Relaxed point defects in GeSiS4 (I-4)

Each is one defect in a periodic cell, named by the atoms that it adds and removes. Nearby atoms may have rearranged, and its site needn't be the most stable one. Unless it was free, the lattice is the bulk crystal's, which may come from another functional.

Bi in place of one Si atom (BiGe16S64Si15, atomic moments summing to 0.7 μB), relaxed in r2SCAN:
96
Lattice="0 -11.2317 -8.8534 -11.2317 0 -8.8534 11.2317 0 -8.8534" pbc="T T T"
Bi 0.005 -8.423 -24.214
S -1.751 -9.987 -23.122
Ge -2.992 -8.55 -22.028
S 1.613 -9.77 -21.019
S -1.606 -7.085 -21.028
S -4.242 -9.923 -20.79
Si 2.786 -11.199 -19.944
Si -2.779 -5.658 -19.95
S 4.139 -9.967 -18.856
S -4.131 -6.889 -18.86
S -1.416 -4.4 -18.905
S -7.083 -10.042 -18.834
S -1.508 -10.004 -18.842
S 1.516 -6.845 -18.842
Ge -0.019 -11.226 -17.714
Ge 5.607 -11.226 -17.737
Ge 0.027 -5.625 -17.713
S -9.755 -9.996 -16.751
S -4.348 -9.795 -16.568
S 1.247 -9.771 -16.584
S 6.842 -9.753 -16.6
S -6.834 -7.099 -16.597
S -1.242 -7.077 -16.583
S 4.355 -7.054 -16.571
S -4.347 -4.158 -16.612
S -1.217 -1.488 -16.612
S 1.263 -4.174 -16.544
Si -5.572 -8.422 -15.498
Si 0.002 -8.425 -15.497
Si 5.578 -8.431 -15.504
Si 0 -2.824 -15.489
Si 5.621 -2.81 -15.432
S 4.226 -9.697 -14.457
S -6.955 -4.075 -14.481
S -4.264 -1.546 -14.487
S -1.341 -9.672 -14.412
S -6.887 -9.64 -14.355
S -4.224 -7.153 -14.449
S 1.345 -7.178 -14.412
S 6.894 -7.214 -14.359
S -1.363 -4.062 -14.419
S 4.271 -4.072 -14.374
S 1.333 -1.566 -14.4
S -9.471 -6.867 -14.257
Ge -2.791 -8.406 -13.275
Ge 2.798 -8.445 -13.278
Ge -8.374 -2.812 -13.307
Ge -2.845 -2.806 -13.309
Ge 2.799 -2.812 -13.263
Ge 8.445 -2.808 -13.262
Ge -8.23 -8.306 -13.164
S -4.119 -4.272 -12.209
S -7.1 -1.344 -12.209
S -4.033 -9.855 -12.11
S 1.571 -9.921 -12.136
S 4.043 -6.997 -12.116
S -1.562 -6.928 -12.138
S -9.592 -4.253 -12.111
S 1.549 -4.279 -12.134
S 7.2 -4.29 -12.143
S -1.63 -1.364 -12.111
S 4.04 -1.332 -12.14
S -6.981 -6.93 -11.93
Si -2.78 -11.218 -11.057
Si -2.828 -5.555 -11.106
Si 2.791 -5.636 -11.059
Si -8.392 -0.062 -11.106
Si -8.334 -5.571 -11.002
Si -2.888 -0.047 -11.003
S -1.469 -4.23 -10.141
S -9.747 -1.39 -10.139
S -1.385 -10.015 -9.985
S -4.139 -6.805 -9.982
S 1.396 -6.837 -9.987
S 4.158 -4.384 -10.007
S 1.424 -1.225 -10.045
S 7.085 -1.239 -10.007
S -7.051 -4.286 -9.895
S -4.171 -1.331 -9.895
Ge 5.635 -5.63 -8.883
Ge -0.079 -5.505 -8.944
Ge -11.139 -0.113 -8.944
Ge -5.595 -5.581 -8.808
Ge -5.628 -0.037 -8.807
S -1.467 -6.851 -7.9
S 1.231 -4.132 -7.757
S 4.359 -1.467 -7.759
S -1.251 -1.444 -7.686
S -4.34 -4.16 -7.629
S -6.881 -1.459 -7.628
Si 5.622 -2.812 -6.694
Si 0.013 -2.796 -6.634
S 1.375 -1.556 -5.565
S -1.32 -4.054 -5.545
S -4.261 -1.549 -5.518
S -1.538 -1.34 -3.281

As in place of one S atom (AsGe8S31Si8, charge -1), relaxed in r2SCAN:
48
Lattice="-11.2317 0 0 0 -11.2317 0 -5.6159 -5.6159 8.8534" pbc="T T T"
Ge -0.014 -5.627 0.014
Ge -11.157 -11.18 0.051
S -6.889 -7.09 1.128
S -9.981 -4.173 1.147
S -4.383 -4.169 1.145
S -6.885 -1.463 1.133
S -1.255 -1.522 1.052
As -9.699 -9.788 1.187
S -4.392 -9.781 1.155
S -1.258 -7.029 1.199
Si -11.172 -8.423 2.208
Si -5.633 -8.416 2.229
Si -11.245 -2.793 2.18
Si -5.628 -2.802 2.211
S -9.869 -12.789 3.257
S -4.255 -12.78 3.253
S -12.581 -9.656 3.273
S -6.952 -9.651 3.344
S -4.285 -7.155 3.28
S -6.956 -4.06 3.298
S -12.553 -4.048 3.312
S -9.921 -7.114 3.394
Ge -2.803 -14.03 4.417
Ge -8.455 -8.392 4.45
Ge -2.816 -8.432 4.401
Ge -8.451 -2.821 4.425
S -12.801 -6.959 5.522
S -12.799 -12.557 5.559
S -7.186 -12.608 5.576
S -9.686 -9.905 5.566
S -4.084 -9.877 5.57
S -7.178 -6.992 5.626
S -9.686 -4.291 5.563
S -4.058 -4.251 5.553
Si -14.065 -11.221 6.636
Si -8.426 -11.239 6.638
Si -14.061 -5.641 6.62
Si -8.414 -5.604 6.672
S -15.438 -6.887 7.612
S -12.671 -15.61 7.654
S -7.087 -15.599 7.735
S -15.387 -12.485 7.72
S -9.772 -12.487 7.727
S -12.694 -9.975 7.702
S -7.065 -9.987 7.69
S -9.782 -6.872 7.72
Ge -11.251 -11.238 8.849
Ge -11.247 -5.616 8.839

As in place of one S atom (AsGe8S31Si8, charge +1), relaxed in r2SCAN:
48
Lattice="-11.2317 0 0 0 -11.2317 0 -5.6159 -5.6159 8.8534" pbc="T T T"
Ge -5.593 -5.601 0.009
Ge -11.18 -5.738 0.09
S -1.467 -1.595 0.878
S -6.856 -1.443 1.038
S -4.375 -9.736 1.119
S -1.084 -7.374 1.149
S -4.33 -4.138 1.141
S -6.848 -7.028 1.192
S -10.021 -4.146 1.193
As -9.698 -10.592 1.646
Si -11.425 -2.795 2.047
Si -5.587 -2.746 2.14
Si -5.577 -8.375 2.238
Si -11.119 -8.642 2.417
S -10.164 -12.535 3.147
S -7.051 -3.933 3.164
S -4.266 -12.737 3.254
S -9.83 -7.219 3.319
S -4.181 -7.159 3.278
S -12.571 -4.023 3.324
S -12.584 -9.779 3.437
S -6.879 -9.615 3.389
Ge -8.397 -13.844 4.319
Ge -2.861 -14.018 4.428
Ge -14.039 -8.439 4.487
Ge -8.342 -8.355 4.527
S -7.155 -12.44 5.474
S -4.123 -4.286 5.495
S -9.672 -4.071 5.462
S -12.797 -12.628 5.595
S -4.068 -9.912 5.618
S -12.767 -6.942 5.56
S -7.137 -6.815 5.573
S -9.622 -9.796 5.677
Si -14.107 -5.641 6.581
Si -8.406 -5.422 6.571
Si -14.014 -11.244 6.669
Si -8.412 -11.217 6.7
S -15.483 -6.978 7.491
S -9.849 -6.659 7.545
S -7.012 -15.518 7.726
S -9.759 -12.496 7.726
S -12.658 -9.974 7.709
S -12.907 -15.555 7.78
S -15.308 -12.528 7.778
S -7.022 -10.076 7.828
Ge -11.29 -16.729 8.805
Ge -5.664 -5.782 8.757

As in place of one S atom (AsGe8S31Si8, charge +3), loosely relaxed in r2SCAN:
48
Lattice="-11.2317 0 0 0 -11.2317 0 -5.6159 -5.6159 8.8534" pbc="T T T"
Ge -5.524 -11.149 0.027
Ge -0.353 -11.307 0.198
S -1.632 -1.683 1.003
S -6.804 -7.078 1.098
S -1.371 -7.006 1.07
S -4.286 -4.198 1.128
S -10.101 -4.124 1.106
S -6.733 -1.509 1.056
As -9.307 -11.254 1.231
S -4.267 -9.757 1.206
Si -11.494 -2.875 2.098
Si -5.559 -8.385 2.212
Si -5.538 -2.873 2.206
Si -11.504 -7.83 2.6
S -10.03 -12.691 3.012
S -9.637 -7.096 2.986
S -7.029 -4.075 3.158
S -6.933 -9.627 3.296
S -4.23 -7.13 3.32
S -4.296 -12.852 3.383
S -12.429 -9.497 3.395
S -12.559 -4.104 3.431
Ge -8.347 -2.752 4.323
Ge -8.367 -8.366 4.448
Ge -14.092 -14.104 4.533
Ge -2.892 -8.416 4.528
S -7.19 -12.424 5.357
S -9.729 -9.767 5.506
S -7.14 -6.839 5.516
S -9.676 -4.133 5.485
S -12.808 -12.651 5.633
S -4.087 -9.946 5.575
S -12.796 -7.024 5.689
S -4.109 -4.364 5.679
Si -8.476 -11.168 6.533
Si -8.416 -5.49 6.571
Si -14.037 -11.265 6.687
Si -13.989 -5.604 6.732
S -9.763 -12.462 7.606
S -7.095 -9.931 7.573
S -9.796 -6.745 7.585
S -7.037 -15.515 7.719
S -15.43 -12.507 7.74
S -12.699 -9.974 7.722
S -12.762 -15.548 7.891
S -15.27 -6.858 8.078
Ge -5.669 -11.173 8.741
Ge -11.191 -11.219 8.806

As in place of one S atom (AsGe8S31Si8, atomic moments summing to 0.5 μB), relaxed in r2SCAN:
48
Lattice="-11.2317 0 0 0 -11.2317 0 -5.6159 -5.6159 8.8534" pbc="T T T"
Ge -5.647 -11.214 0.005
S -1.222 -7.091 1.131
S -9.977 -4.169 1.14
S -4.371 -4.159 1.144
S -6.885 -1.467 1.133
S -1.281 -1.516 1.068
S -4.389 -9.773 1.158
S -6.874 -7.067 1.153
As -9.712 -9.929 1.268
Si -5.617 -8.403 2.235
Si -11.257 -2.814 2.178
Si -5.621 -2.801 2.211
Si -11.184 -8.382 2.267
S -9.909 -12.773 3.253
S -4.256 -12.78 3.265
S -12.562 -9.664 3.285
S -4.247 -7.163 3.287
S -12.574 -4.072 3.286
S -6.973 -4.044 3.291
S -6.954 -9.627 3.355
S -9.894 -7.085 3.38
Ge -8.441 -14.016 4.413
Ge -14.034 -8.436 4.428
Ge -2.81 -2.815 4.41
Ge -8.431 -8.361 4.479
S -12.772 -6.976 5.55
S -4.071 -4.279 5.534
S -12.781 -12.605 5.564
S -7.185 -12.566 5.551
S -9.681 -9.864 5.58
S -4.057 -9.915 5.55
S -7.171 -6.937 5.625
S -9.693 -4.238 5.565
Si -14.032 -11.253 6.631
Si -8.43 -11.223 6.641
Si -14.071 -5.659 6.601
Si -8.431 -5.562 6.659
S -15.459 -6.931 7.568
S -12.753 -15.612 7.71
S -7.074 -15.567 7.732
S -15.386 -12.504 7.709
S -9.765 -12.483 7.724
S -12.692 -9.988 7.702
S -7.062 -9.98 7.702
S -9.795 -6.825 7.709
Ge -5.609 -11.235 8.845
Ge -5.606 -5.653 8.817
Ge -11.235 -11.229 8.852

As in place of one S atom (AsGe8S31Si8, charge +2, atomic moments summing to 0.5 μB), loosely relaxed in r2SCAN:
48
Lattice="-11.2317 0 0 0 -11.2317 0 -5.6159 -5.6159 8.8534" pbc="T T T"
Ge -0.398 -11.208 0.235
As -9.373 -10.663 0.819
S -6.844 -7.111 1.105
S -1.336 -6.996 1.116
S -10.033 -4.11 1.136
S -1.505 -1.673 1.081
S -6.808 -1.458 1.095
S -4.296 -9.783 1.168
S -4.359 -4.188 1.156
Si -5.59 -8.434 2.191
Si -11.344 -2.833 2.23
Si -5.617 -2.836 2.217
Si -11.499 -7.835 2.657
S -9.623 -7.126 3.043
S -7.036 -4.057 3.229
S -10.005 -12.761 3.273
S -4.31 -12.809 3.327
S -6.944 -9.687 3.282
S -4.249 -7.175 3.284
S -12.419 -9.545 3.369
S -12.615 -4.108 3.35
Ge -8.475 -2.789 4.375
Ge -2.853 -2.826 4.45
Ge -2.901 -8.459 4.483
Ge -8.341 -8.423 4.473
S -7.217 -12.563 5.497
S -9.701 -9.819 5.535
S -7.119 -6.907 5.547
S -9.714 -4.279 5.508
S -12.822 -12.612 5.593
S -4.111 -9.938 5.58
S -12.775 -7.043 5.562
S -4.072 -4.312 5.605
Si -8.458 -11.219 6.587
Si -13.923 -5.56 6.6
Si -8.443 -5.589 6.594
Si -14.06 -11.268 6.681
S -7.11 -9.94 7.634
S -12.555 -15.56 7.665
S -7.118 -15.534 7.69
S -9.793 -12.47 7.662
S -12.725 -9.981 7.722
S -9.735 -6.886 7.67
S -15.45 -12.496 7.751
S -15.179 -6.649 8.018
Ge -11.234 -11.222 8.835
Ge -5.643 -11.136 8.801
Ge -11.133 -5.62 8.849

Rh in place of one Ge atom (Ge7RhS32Si8, charge -1), relaxed in r2SCAN:
48
Lattice="-11.2317 0 0 0 -11.2317 0 -5.6159 -5.6159 8.8534" pbc="T T T"
Ge -5.62 -5.616 0.049
Ge -0.005 -5.613 0.007
Ge -5.611 -11.227 0.058
S -10.123 -9.863 0.946
S -1.108 -1.359 0.928
S -4.379 -9.789 1.245
S -6.876 -7.089 1.179
S -1.275 -7.039 1.161
S -9.966 -4.204 1.171
S -4.366 -4.159 1.188
S -6.854 -1.456 1.215
Si -11.264 -8.514 2.101
Si -11.208 -2.712 2.088
Si -5.629 -8.426 2.283
Si -5.608 -2.804 2.277
S -9.841 -12.735 3.2
S -12.62 -9.726 3.221
S -9.892 -7.256 3.184
S -12.587 -3.963 3.173
S -4.272 -7.171 3.339
S -6.956 -4.055 3.344
S -4.269 -12.797 3.37
S -6.972 -9.664 3.38
Ge -13.985 -8.429 4.417
Ge -8.486 -2.797 4.41
Ge -8.458 -8.395 4.463
Ge -14.021 -2.834 4.465
S -9.805 -4.27 5.439
S -12.657 -6.974 5.454
S -12.77 -12.608 5.62
S -7.224 -12.596 5.589
S -9.701 -9.871 5.61
S -4.017 -9.879 5.58
S -7.263 -6.865 5.602
S -3.97 -4.385 5.607
Si -14.028 -11.24 6.666
Si -8.438 -11.222 6.667
Si -13.911 -5.742 6.682
Si -8.535 -5.475 6.671
S -12.613 -15.603 7.698
S -15.396 -12.492 7.714
S -12.686 -9.984 7.75
S -7.061 -9.965 7.7
S -9.814 -6.841 7.718
S -7.372 -15.437 7.839
S -9.767 -12.477 7.767
S -15.049 -6.998 7.887
Rh -5.606 -5.607 8.381

Rh in place of one Ge atom (Ge7RhS32Si8, charge +1), loosely relaxed in r2SCAN:
48
Lattice="-11.2317 0 0 0 -11.2317 0 -5.6159 -5.6159 8.8534" pbc="T T T"
Rh -11.228 -11.233 0.004
Ge -5.622 -11.227 0
S -4.357 -9.788 1.147
S -10.029 -9.737 1.105
S -6.881 -7.086 1.139
S -1.286 -7.069 1.138
S -9.961 -4.182 1.145
S -4.379 -4.163 1.139
S -6.893 -1.458 1.115
S -1.21 -1.495 1.103
Si -5.616 -8.425 2.205
Si -11.191 -2.846 2.244
Si -5.629 -2.798 2.193
Si -11.284 -8.384 2.256
S -4.267 -12.76 3.243
S -12.626 -4.059 3.242
S -9.877 -12.783 3.299
S -12.577 -9.683 3.32
S -6.964 -9.689 3.277
S -9.865 -7.165 3.26
S -4.264 -7.166 3.277
S -6.959 -4.05 3.296
Ge -8.4 -14.022 4.441
Ge -2.829 -14.01 4.402
Ge -8.424 -8.446 4.419
Ge -2.838 -8.433 4.434
S -7.176 -6.965 5.544
S -4.068 -4.268 5.531
S -12.799 -12.586 5.562
S -7.155 -12.59 5.608
S -9.681 -9.897 5.557
S -4.088 -9.888 5.577
S -12.79 -6.999 5.599
S -9.675 -4.228 5.608
Si -14.054 -11.239 6.643
Si -8.459 -5.652 6.608
Si -13.996 -5.559 6.597
Si -8.426 -11.226 6.657
S -12.663 -15.557 7.695
S -15.405 -12.497 7.717
S -9.775 -12.481 7.719
S -12.7 -9.985 7.704
S -7.075 -9.96 7.721
S -9.775 -6.885 7.725
S -7.088 -15.635 7.751
S -15.333 -6.807 7.752
Ge -5.626 -11.231 8.849
Ge -11.247 -11.235 8.852

Rh in place of one Ge atom (Ge7RhS32Si8, charge +3), loosely relaxed in r2SCAN:
48
Lattice="-11.2317 0 0 0 -11.2317 0 -5.6159 -5.6159 8.8534" pbc="T T T"
S -10.044 -9.806 1.123
S -4.361 -9.816 1.122
S -6.882 -7.095 1.128
S -1.283 -7.11 1.094
S -9.934 -4.16 1.13
S -4.393 -4.163 1.134
S -6.938 -1.466 1.089
S -1.194 -1.47 1.142
Si -5.609 -8.427 2.188
Si -5.666 -2.805 2.174
Si -11.297 -8.385 2.275
Si -11.165 -2.874 2.281
S -4.306 -12.741 3.218
S -9.828 -7.194 3.219
S -4.241 -7.173 3.244
S -12.689 -4.057 3.164
S -9.903 -12.782 3.348
S -6.925 -9.71 3.285
S -6.98 -4.063 3.29
S -12.543 -9.699 3.358
Ge -2.867 -13.992 4.372
Ge -8.409 -8.484 4.412
Ge -2.855 -8.454 4.425
Ge -8.389 -14.024 4.455
S -12.806 -12.62 5.548
S -7.185 -6.952 5.52
S -4.094 -4.288 5.476
S -7.13 -12.6 5.624
S -9.675 -9.911 5.566
S -4.102 -9.908 5.573
S -12.802 -7.028 5.618
S -9.695 -4.21 5.631
Si -13.993 -5.536 6.539
Si -14.046 -11.251 6.633
Si -8.511 -5.691 6.584
Si -8.409 -11.232 6.675
S -7.063 -15.667 7.717
S -12.716 -15.547 7.705
S -15.382 -12.51 7.733
S -9.757 -12.496 7.731
S -12.682 -9.988 7.669
S -7.056 -9.951 7.732
S -9.791 -6.915 7.735
S -15.407 -6.801 7.663
Ge -16.834 -11.232 8.845
Ge -11.249 -11.244 8.837
Ge -11.27 -5.624 8.835
Rh -5.621 -5.638 8.843

Rh in place of one Ge atom (Ge7RhS32Si8, charge -3), relaxed in r2SCAN:
48
Lattice="-11.2317 0 0 0 -11.2317 0 -5.6159 -5.6159 8.8534" pbc="T T T"
Ge -11.224 -5.607 0.017
Ge -5.546 -5.615 0.003
Ge -5.606 -0.06 0.021
Rh -11.286 -11.401 0.503
S -1.619 -1.87 0.696
S -9.914 -9.503 0.965
S -6.821 -7.073 1.141
S -4.292 -4.154 1.11
S -4.338 -9.808 1.158
S -1.245 -7.007 1.215
S -10.06 -4.134 1.182
S -6.834 -1.498 1.231
Si -11.491 -2.718 2.002
Si -11.128 -8.378 2.174
Si -5.588 -8.445 2.208
Si -5.569 -2.879 2.281
S -10.298 -12.311 2.461
S -4.181 -12.809 3.269
S -6.954 -9.682 3.255
S -12.514 -9.622 3.297
S -4.254 -7.174 3.285
S -9.912 -7.139 3.425
S -6.791 -4.117 3.398
S -12.43 -3.991 3.479
Ge -8.55 -2.74 4.29
Ge -8.427 -8.457 4.45
Ge -13.994 -8.386 4.438
Ge -14.004 -14.038 4.493
S -9.602 -10.08 5.472
S -12.758 -12.521 5.603
S -4.028 -9.848 5.578
S -9.602 -4.421 5.603
S -7.068 -12.785 5.737
S -7.181 -7.125 5.687
S -12.85 -6.909 5.655
S -4.057 -4.196 5.679
Si -8.3 -11.371 6.597
Si -14.005 -11.177 6.672
Si -8.372 -5.638 6.733
Si -14.12 -5.584 6.805
S -12.635 -15.589 7.747
S -9.744 -12.516 7.719
S -15.321 -12.441 7.742
S -7.054 -10.036 7.667
S -9.832 -6.939 7.728
S -6.923 -15.793 7.753
S -12.638 -9.945 7.751
S -15.419 -6.769 7.923

Rh in place of one Ge atom (Ge7RhS32Si8, charge -2, atomic moments summing to 0.7 μB), loosely relaxed in r2SCAN:
48
Lattice="-11.2317 0 0 0 -11.2317 0 -5.6159 -5.6159 8.8534" pbc="T T T"
Ge -5.593 -11.225 0.002
Ge -11.231 -5.658 0.005
Rh -11.231 -11.501 0.572
S -1.623 -1.912 0.707
S -9.884 -9.59 1.069
S -6.802 -7.061 1.135
S -4.283 -4.141 1.067
S -4.322 -9.782 1.164
S -1.243 -7.071 1.186
S -10.092 -4.181 1.207
S -6.82 -1.464 1.176
Si -11.572 -2.85 2.041
Si -11.124 -8.401 2.206
Si -5.568 -8.415 2.22
Si -5.549 -2.842 2.209
S -10.428 -12.417 2.638
S -4.184 -12.811 3.266
S -12.513 -9.622 3.341
S -6.931 -9.648 3.28
S -4.231 -7.147 3.292
S -6.82 -4.09 3.3
S -9.894 -7.106 3.395
S -12.536 -4.105 3.486
Ge -8.491 -2.746 4.222
Ge -8.403 -8.398 4.441
Ge -14.05 -14.071 4.507
Ge -14.004 -8.386 4.459
S -9.614 -9.975 5.495
S -7.111 -12.671 5.556
S -12.778 -12.566 5.596
S -4.037 -9.865 5.58
S -9.524 -4.289 5.623
S -7.129 -7.058 5.665
S -12.856 -6.918 5.688
S -4.106 -4.214 5.708
Si -8.343 -11.323 6.565
Si -14.014 -11.204 6.662
Si -8.302 -5.598 6.739
Si -14.114 -5.572 6.814
S -7.028 -10.057 7.641
S -12.646 -15.547 7.742
S -15.322 -12.477 7.742
S -9.744 -12.514 7.675
S -12.652 -9.96 7.731
S -9.828 -6.85 7.652
S -6.882 -15.821 7.907
S -15.379 -6.798 7.951
Ge -11.16 -11.229 8.826

Rh in place of one Ge atom (Ge7RhS32Si8, atomic moments summing to 0.8 μB), loosely relaxed in r2SCAN:
48
Lattice="-11.2317 0 0 0 -11.2317 0 -5.6159 -5.6159 8.8534" pbc="T T T"
Ge -5.623 -5.616 0.043
Ge -0.006 -5.616 0.001
Ge -5.615 -11.228 0.051
S -10.059 -9.797 0.998
S -1.166 -1.428 0.984
S -1.286 -7.059 1.142
S -4.356 -9.792 1.208
S -6.869 -7.093 1.175
S -9.959 -4.191 1.153
S -4.375 -4.155 1.184
S -6.882 -1.453 1.182
Si -11.204 -2.766 2.144
Si -11.266 -8.463 2.153
Si -5.607 -8.424 2.26
Si -5.627 -2.8 2.254
S -9.867 -12.753 3.239
S -9.867 -7.231 3.196
S -12.614 -3.993 3.182
S -4.282 -12.778 3.334
S -12.591 -9.708 3.255
S -4.246 -7.169 3.315
S -6.974 -4.051 3.327
S -6.944 -9.672 3.358
Ge -14.039 -14.038 4.439
Ge -8.469 -14.027 4.427
Ge -14 -8.429 4.429
Ge -8.439 -8.421 4.448
S -12.677 -6.978 5.5
S -9.786 -4.26 5.492
S -12.774 -12.605 5.597
S -7.208 -12.602 5.603
S -9.7 -9.878 5.589
S -4.031 -9.875 5.585
S -7.233 -6.901 5.58
S -4.001 -4.339 5.58
Si -13.926 -5.67 6.637
Si -8.526 -5.548 6.63
Si -14.029 -11.241 6.657
Si -8.441 -11.223 6.664
S -12.632 -15.591 7.709
S -15.396 -12.49 7.712
S -12.686 -9.987 7.738
S -7.067 -9.969 7.707
S -9.795 -6.853 7.734
S -7.244 -15.508 7.762
S -9.77 -12.476 7.759
S -15.17 -6.933 7.802
Rh -5.607 -5.608 8.584

Rh in place of one Ge atom (Ge7RhS32Si8, charge +2, atomic moments summing to 0.7 μB), loosely relaxed in r2SCAN:
48
Lattice="-11.2317 0 0 0 -11.2317 0 -5.6159 -5.6159 8.8534" pbc="T T T"
Ge -5.623 -11.227 0.007
Rh -11.223 -0.003 0.003
S -10.041 -9.772 1.14
S -4.353 -9.791 1.145
S -6.882 -7.088 1.137
S -1.294 -7.089 1.11
S -9.946 -4.167 1.125
S -4.388 -4.162 1.138
S -6.905 -1.455 1.109
S -1.191 -1.462 1.138
Si -5.614 -8.419 2.202
Si -5.638 -2.799 2.189
Si -11.306 -8.364 2.278
Si -11.163 -2.867 2.267
S -4.277 -12.745 3.232
S -9.85 -7.169 3.243
S -12.651 -4.053 3.206
S -9.881 -12.781 3.318
S -12.565 -9.681 3.346
S -6.956 -9.694 3.276
S -4.258 -7.164 3.275
S -6.965 -4.051 3.3
Ge -2.841 -13.993 4.389
Ge -8.419 -8.459 4.419
Ge -2.857 -8.44 4.44
Ge -8.388 -14.017 4.452
S -7.172 -6.955 5.53
S -4.071 -4.274 5.507
S -12.797 -12.597 5.558
S -7.143 -12.587 5.62
S -9.683 -9.893 5.562
S -4.1 -9.901 5.579
S -12.794 -7.019 5.626
S -9.675 -4.212 5.632
Si -14.05 -11.245 6.642
Si -8.48 -5.675 6.591
Si -13.977 -5.533 6.569
Si -8.427 -11.222 6.665
S -7.055 -15.648 7.725
S -12.68 -15.546 7.714
S -15.4 -12.505 7.723
S -9.772 -12.481 7.722
S -12.699 -9.986 7.694
S -7.066 -9.954 7.724
S -15.366 -6.792 7.71
S -9.757 -6.894 7.754
Ge -11.251 -11.236 8.848
Ge -5.619 -11.232 8.843

Sn in place of one S atom (Ge8S31Si8Sn, charge -2), loosely relaxed in r2SCAN:
48
Lattice="-11.2317 0 0 0 -11.2317 0 -5.6159 -5.6159 8.8534" pbc="T T T"
Ge -5.664 -11.248 0.065
Ge -11.231 -5.569 0.092
S -1.552 -1.729 0.579
S -4.171 -4.104 0.969
S -4.372 -9.784 1.184
S -1.187 -7.09 1.221
S -6.773 -7.034 1.152
S -10.077 -4.003 1.23
S -6.791 -1.572 1.232
Sn -9.536 -10.575 1.623
Si -11.539 -2.594 2.038
Si -5.432 -2.926 2.245
Si -11.133 -8.475 2.304
Si -5.556 -8.374 2.259
S -4.144 -12.754 3.238
S -10.687 -12.296 3.174
S -4.229 -7.125 3.34
S -12.605 -3.969 3.292
S -12.611 -9.63 3.371
S -6.869 -9.579 3.414
S -9.891 -7.101 3.413
S -6.496 -4.234 3.415
Ge -8.413 -2.818 3.886
Ge -14.02 -13.986 4.487
Ge -14.032 -8.393 4.51
Ge -8.421 -8.344 4.507
S -7.162 -12.671 5.449
S -9.709 -4.213 5.386
S -9.615 -9.92 5.56
S -12.757 -6.891 5.559
S -4.047 -4.191 5.643
S -12.774 -12.595 5.721
S -4.044 -9.897 5.653
S -7.23 -6.919 5.677
Si -8.328 -11.361 6.53
Si -8.553 -5.458 6.55
Si -14.094 -5.648 6.643
Si -14.011 -11.213 6.742
S -15.547 -6.945 7.396
S -7.148 -15.526 7.624
S -9.877 -6.776 7.649
S -9.746 -12.531 7.653
S -7.053 -10.069 7.66
S -12.637 -9.957 7.772
S -12.838 -15.633 7.866
S -15.332 -12.44 7.874
Ge -5.782 -5.706 8.738
Ge -11.101 -11.215 8.831

Sn in place of one S atom (Ge8S31Si8Sn), relaxed in r2SCAN:
48
Lattice="-11.2317 0 0 0 -11.2317 0 -5.6159 -5.6159 8.8534" pbc="T T T"
Ge -5.727 -11.197 0.066
S -1.355 -1.579 0.993
S -1.151 -7.075 1.12
S -9.981 -4.139 1.11
S -4.425 -9.761 1.166
S -6.858 -7.041 1.159
S -4.363 -4.163 1.155
S -6.907 -1.519 1.17
Sn -9.27 -10.404 1.538
Si -11.343 -2.848 2.117
Si -11.017 -8.373 2.194
Si -5.622 -2.838 2.244
Si -5.57 -8.327 2.258
S -12.455 -9.616 3.233
S -4.144 -7.11 3.24
S -10.029 -12.799 3.281
S -4.269 -12.798 3.28
S -12.615 -4.109 3.268
S -7.016 -4.062 3.301
S -9.879 -6.99 3.411
S -6.858 -9.499 3.483
Ge -8.473 -14.006 4.414
Ge -13.936 -8.414 4.377
Ge -2.81 -2.831 4.416
Ge -8.448 -8.255 4.519
S -12.749 -12.629 5.547
S -7.2 -12.543 5.502
S -3.979 -9.903 5.48
S -9.677 -9.843 5.539
S -12.748 -6.911 5.547
S -4.111 -4.262 5.537
S -9.753 -4.183 5.58
S -7.225 -6.877 5.721
Si -13.99 -11.245 6.586
Si -8.422 -11.194 6.615
Si -14.177 -5.724 6.572
Si -8.497 -5.488 6.711
S -15.601 -7.03 7.369
S -15.361 -12.477 7.658
S -9.742 -12.458 7.715
S -12.669 -9.972 7.674
S -7.038 -9.965 7.654
S -9.916 -6.763 7.694
S -7.13 -15.554 7.798
S -13.023 -15.655 7.907
Ge -11.224 -11.212 8.834
Ge -5.59 -11.226 8.807
Ge -5.6 -5.703 8.79

Sn in place of one S atom (Ge8S31Si8Sn, charge +2), relaxed in r2SCAN:
48
Lattice="-11.2317 0 0 0 -11.2317 0 -5.6159 -5.6159 8.8534" pbc="T T T"
Ge -5.567 -5.604 0.024
Ge -0.31 -10.776 0.278
S -1.354 -7.16 1.04
S -6.704 -1.498 0.953
S -10.108 -4.13 1.132
S -1.421 -1.354 1.106
S -4.201 -9.761 1.16
S -6.761 -7.098 1.203
S -4.313 -4.135 1.167
Sn -8.539 -10.853 1.497
Si -11.446 -8.675 1.997
Si -11.392 -2.738 2.117
Si -5.441 -8.389 2.241
Si -5.57 -2.838 2.276
S -9.693 -7.643 2.663
S -9.972 -12.739 3.221
S -7.053 -4.037 3.187
S -4.144 -7.116 3.334
S -12.644 -4.009 3.274
S -4.331 -12.746 3.36
S -12.604 -9.727 3.417
S -6.691 -9.702 3.437
Ge -8.416 -8.499 4.343
Ge -8.478 -2.786 4.369
Ge -2.833 -13.996 4.461
Ge -14.016 -8.384 4.559
S -7.22 -6.908 5.348
S -9.772 -4.281 5.399
S -7.22 -12.549 5.471
S -9.714 -9.882 5.496
S -12.799 -12.583 5.626
S -4.101 -4.218 5.619
S -4.047 -9.829 5.692
S -12.821 -6.94 5.796
Si -8.45 -5.569 6.475
Si -8.457 -11.224 6.603
Si -14.035 -11.231 6.72
Si -14.094 -5.512 6.735
S -7.19 -15.458 7.531
S -9.743 -6.848 7.58
S -9.786 -12.481 7.68
S -7.105 -9.973 7.664
S -15.406 -12.493 7.76
S -12.683 -9.984 7.797
S -12.708 -15.512 7.896
S -15.457 -6.47 8.109
Ge -11.034 -16.765 8.788
Ge -5.684 -11.245 8.831
